Relaxed crystal structures

CuCr2O4 (Pnma), relaxed in r2SCAN+U:
{"group": "Pnma", "cell": {"a": 9.053, "b": 2.97, "c": 10.433}, "sites": [["Cu", "4c", 0.2546, 0.25, 0.1727], ["Cr", "4c", 0.4023, 0.25, 0.406], ["Cr", "4c", 0.4547, 0.25, 0.8807], ["O", "4c", 0.0644, 0.25, 0.7842], ["O", "4c", 0.1106, 0.25, 0.0348], ["O", "4c", 0.1827, 0.25, 0.3425], ["O", "4c", 0.4148, 0.25, 0.0635]]}

CuFe2O4 (Pnma), relaxed in r2SCAN+U:
{"group": "Pnma", "cell": {"a": 9.248, "b": 3.009, "c": 10.509}, "sites": [["Cu", "4c", 0.2597, 0.25, 0.17], ["Fe", "4c", 0.3968, 0.25, 0.4072], ["Fe", "4c", 0.4542, 0.25, 0.8746], ["O", "4c", 0.0708, 0.25, 0.7814], ["O", "4c", 0.1119, 0.25, 0.0388], ["O", "4c", 0.1848, 0.25, 0.3391], ["O", "4c", 0.4129, 0.25, 0.0599]]}

CuMn2O4 (P21/c), relaxed in r2SCAN+U:
{"group": "P2_1/c", "cell": {"a": 2.871, "b": 9.73, "c": 10.804, "beta": 102.49}, "sites": [["Cu", "4e", 0.1628, 0.2434, 0.3226], ["Mn", "4e", 0.1973, 0.617, 0.4187], ["Mn", "4e", 0.3724, 0.0313, 0.6288], ["O", "4e", 0.0843, 0.6515, 0.8268], ["O", "4e", 0.1839, 0.0889, 0.4302], ["O", "4e", 0.2045, 0.1203, 0.9583], ["O", "4e", 0.3971, 0.1029, 0.2036]]}

CuMn2O4 (P-1), relaxed in r2SCAN+U:
{"group": "P-1", "cell": {"a": 2.869, "b": 5.191, "c": 5.434, "alpha": 109.09, "beta": 93.47, "gamma": 94.01}, "sites": [["Cu", "1a", 0, 0, 0], ["Mn", "2i", 0.2647, 0.437, 0.7297], ["O", "2i", 0.2018, 0.3216, 0.304], ["O", "2i", 0.246, 0.7558, 0.1755]]}

CuRh2O4 (Pnma), relaxed in r2SCAN+U:
{"group": "Pnma", "cell": {"a": 9.097, "b": 3.09, "c": 10.609}, "sites": [["Cu", "4c", 0.2489, 0.25, 0.1722], ["Rh", "4c", 0.3988, 0.25, 0.4049], ["Rh", "4c", 0.458, 0.25, 0.8798], ["O", "4c", 0.0749, 0.25, 0.784], ["O", "4c", 0.109, 0.25, 0.0351], ["O", "4c", 0.1779, 0.25, 0.3389], ["O", "4c", 0.4108, 0.25, 0.0652]]}

Cu2O(SO4) (C2/m), relaxed in r2SCAN+U:
{"group": "C2/m", "cell": {"a": 9.377, "b": 6.298, "c": 7.644, "beta": 122.25}, "sites": [["Cu", "4e", 0.25, 0.25, 0], ["Cu", "4i", 0.0701, 0, 0.2186], ["S", "4i", 0.6002, 0, 0.3152], ["O", "4i", 0.1507, 0, 0.0222], ["O", "4i", 0.6984, 0, 0.2179], ["O", "4i", 0.2946, 0, 0.458], ["O", "8j", 0.9886, 0.3079, 0.2515]]}
